Relaxed structures: Im-3m W(111) on F-43m ZnS(111)A

3 cells of W(111) on 4 of ZnS(111)A, with [11-2] along [10-1]; the film is strained by −1.8% and −1.8% in the plane and +1.7% along its normal. The learned potential PET-MAD placed the film on the substrate, for up to three pairs of terminations. DFT then relaxed up to 6 Å on each side of the interface, with the rest of the substrate held and the rest of the film rigid, and the same atoms of each slab alone.

The interface (S32W39Zn32), relaxed in r2SCAN+rVV10:
103
Lattice="7.595 0 0 -3.7975 6.5775 0 0 0 50.4" pbc="T T F"
Zn -0.002 6.574 7.533
S 5.622 1.058 8.343
S 3.798 4.388 8.266
S 1.969 1.057 8.35
S 0.003 4.468 8.363
Zn -0.002 2.191 8.934
Zn 3.796 2.352 9.246
Zn 2.04 5.409 9.248
Zn -2.036 5.405 9.251
S 0 2.194 11.341
S 3.797 2.2 11.544
S 1.905 5.481 11.546
S -1.904 5.479 11.55
Zn 0.001 0.033 12.261
Zn 3.798 0.003 12.267
Zn -1.873 3.274 12.259
Zn 1.873 3.276 12.258
S 0 0 14.586
S 3.798 0 14.586
S -1.899 3.289 14.586
S 1.899 3.289 14.586
Zn 1.899 1.096 15.361
Zn 5.696 1.096 15.361
Zn 0 4.385 15.361
Zn 3.797 4.385 15.361
S 1.899 1.096 17.686
S 5.696 1.096 17.686
S 0 4.385 17.686
S 3.797 4.385 17.686
Zn 0 2.192 18.461
Zn 3.797 2.192 18.461
Zn -1.899 5.481 18.461
Zn 1.899 5.481 18.461
S 0 2.192 20.787
S 3.797 2.192 20.787
S -1.899 5.481 20.787
S 1.899 5.481 20.787
Zn 0 0 21.562
Zn 3.798 0 21.562
Zn -1.899 3.289 21.562
Zn 1.899 3.289 21.562
S 0 0 23.887
S 3.798 0 23.887
S -1.899 3.289 23.887
S 1.899 3.289 23.887
Zn 1.899 1.096 24.663
Zn 5.696 1.096 24.663
Zn 0 4.385 24.663
Zn 3.797 4.385 24.663
S 3.742 4.373 26.942
S 5.727 1.013 27.018
S 1.81 1.173 26.955
S -0.003 4.404 27.061
Zn 3.8 2.147 27.533
Zn -1.971 5.504 27.585
Zn -0.094 2.23 27.912
Zn 1.925 5.414 27.994
S 3.969 2.336 29.842
S -2.053 5.968 29.808
S -0.173 2.336 30.359
S 2.151 5.476 30.374
Zn 3.891 0.075 30.477
Zn 1.882 2.271 31.192
Zn -2.208 4.339 31.315
W 0.249 0.094 31.922
W 0.442 4.486 32.099
W 4.205 2.173 32.188
W -0.89 2.263 32.914
W 2.922 4.466 32.91
W 2.872 0.053 32.968
W 5.444 0.081 33.858
W 1.633 2.248 33.869
W -2.167 4.47 33.893
W 0.359 0.087 34.748
W 4.174 2.265 34.815
W 0.375 4.459 34.758
W 2.898 0.069 35.723
W -0.889 2.27 35.719
W 2.9 4.464 35.702
W 5.437 0.073 36.623
W 1.635 2.271 36.627
W -2.158 4.467 36.634
W 0.372 0.077 37.571
W 4.169 2.27 37.571
W 0.372 4.462 37.571
W 2.904 0.077 38.501
W -0.894 2.269 38.501
W 2.904 4.462 38.501
W 5.436 0.077 39.43
W 1.638 2.269 39.43
W -2.159 4.462 39.43
W 0.373 0.076 40.362
W 4.17 2.269 40.362
W 0.373 4.461 40.362
W 2.905 0.075 41.325
W -0.892 2.267 41.325
W 2.905 4.46 41.325
W 5.438 0.076 42.15
W 1.641 2.268 42.15
W -2.157 4.461 42.15
W 0.372 0.077 42.9
W 4.17 2.269 42.9
W 0.372 4.462 42.9

The strained slab of Im-3m W(111) alone (W39), relaxed in r2SCAN+rVV10:
39
Lattice="7.595 0 0 -3.7975 6.5775 0 0 0 24" pbc="T T F"
W 0.335 0.103 6.669
W 4.132 2.295 6.668
W 0.335 4.488 6.669
W 2.868 0.106 7.426
W -0.929 2.299 7.426
W 2.868 4.491 7.426
W 5.4 0.107 8.188
W 1.603 2.299 8.188
W -2.195 4.492 8.188
W 0.335 0.104 9.206
W 4.133 2.297 9.206
W 0.335 4.489 9.206
W 2.867 0.105 10.114
W -0.93 2.298 10.114
W 2.867 4.49 10.114
W 5.4 0.106 11.053
W 1.602 2.299 11.053
W -2.195 4.491 11.053
W 0.335 0.105 11.998
W 4.133 2.297 11.998
W 0.335 4.49 11.998
W 2.867 0.105 12.928
W -0.93 2.297 12.928
W 2.867 4.49 12.928
W 5.4 0.104 13.856
W 1.602 2.297 13.856
W -2.195 4.489 13.856
W 0.337 0.104 14.789
W 4.134 2.297 14.789
W 0.337 4.489 14.789
W 2.869 0.103 15.752
W -0.929 2.295 15.752
W 2.869 4.488 15.752
W 5.402 0.104 16.577
W 1.604 2.296 16.577
W -2.193 4.489 16.577
W 0.336 0.105 17.327
W 4.133 2.297 17.327
W 0.336 4.49 17.327

The interface (S32W39Zn32), relaxed in r2SCAN+rVV10:
103
Lattice="7.595 0 0 -3.7975 6.5775 0 0 0 50.4" pbc="T T F"
S 1.9 1.062 7.439
S -0.032 4.409 7.442
S 3.834 4.409 7.441
Zn -1.897 5.488 8.315
Zn 0.385 2.419 8.374
Zn 3.415 2.419 8.371
Zn 1.9 5.043 8.372
S -0.017 2.185 10.638
S 3.81 2.186 10.636
S 1.898 5.5 10.636
S -1.898 5.483 10.66
Zn -1.901 3.311 11.416
Zn 1.896 3.291 11.428
Zn -3.78 6.568 11.416
Zn -0.018 6.57 11.416
S 0 0 13.745
S 3.798 0 13.745
S -1.899 3.289 13.745
S 1.899 3.289 13.745
Zn 1.899 1.096 14.52
Zn 5.696 1.096 14.52
Zn 0 4.385 14.52
Zn 3.797 4.385 14.52
S 1.899 1.096 16.846
S 5.696 1.096 16.846
S 0 4.385 16.846
S 3.797 4.385 16.846
Zn 0 2.192 17.621
Zn 3.797 2.192 17.621
Zn -1.899 5.481 17.621
Zn 1.899 5.481 17.621
S 0 2.192 19.946
S 3.797 2.192 19.946
S -1.899 5.481 19.946
S 1.899 5.481 19.946
Zn 0 0 20.721
Zn 3.798 0 20.721
Zn -1.899 3.289 20.721
Zn 1.899 3.289 20.721
S 0 0 23.047
S 3.798 0 23.047
S -1.899 3.289 23.047
S 1.899 3.289 23.047
Zn 1.899 1.096 23.822
Zn 5.696 1.096 23.822
Zn 0 4.385 23.822
Zn 3.797 4.385 23.822
S 1.898 1.084 26.127
S 5.7 1.076 26.12
S -0.034 4.363 26.179
S 3.746 4.418 26.165
Zn -0.014 2.148 26.924
Zn 3.81 2.179 26.862
Zn 1.827 5.509 26.943
Zn -1.932 5.484 26.966
S 4.041 2.33 29.108
S 0.077 2.031 29.243
Zn 2.009 3.251 29.342
S -1.906 5.548 29.27
S 1.662 5.566 29.454
Zn 3.351 0.502 30.352
Zn -0.996 3.713 30.406
Zn 3.725 6.225 30.402
S 2.461 3.263 31.744
W 1.106 5.591 32.099
W 1.04 1.247 32.33
W 4.838 3.454 32.386
W 3.581 1.182 33.03
W -0.229 3.498 33.07
W 3.541 5.665 33.088
W 6.079 1.255 33.972
W -1.494 5.646 33.984
W 2.278 3.473 34.135
W 1.016 1.25 34.91
W 4.838 3.452 34.929
W 1.02 5.663 34.928
W 3.557 1.261 35.875
W -0.232 3.456 35.884
W 3.553 5.644 35.892
W 6.09 1.265 36.79
W 2.294 3.449 36.826
W -1.509 5.649 36.791
W 1.026 1.263 37.746
W 4.824 3.455 37.746
W 1.026 5.648 37.746
W 3.558 1.262 38.676
W -0.239 3.455 38.676
W 3.558 5.647 38.676
W 6.09 1.262 39.605
W 2.293 3.455 39.605
W -1.505 5.647 39.605
W 1.027 1.262 40.537
W 4.825 3.454 40.537
W 1.027 5.647 40.537
W 3.56 1.26 41.5
W -0.238 3.453 41.5
W 3.56 5.645 41.5
W 6.093 1.262 42.325
W 2.295 3.454 42.325
W -1.502 5.646 42.325
W 1.027 1.263 43.075
W 4.824 3.455 43.075
W 1.027 5.648 43.075
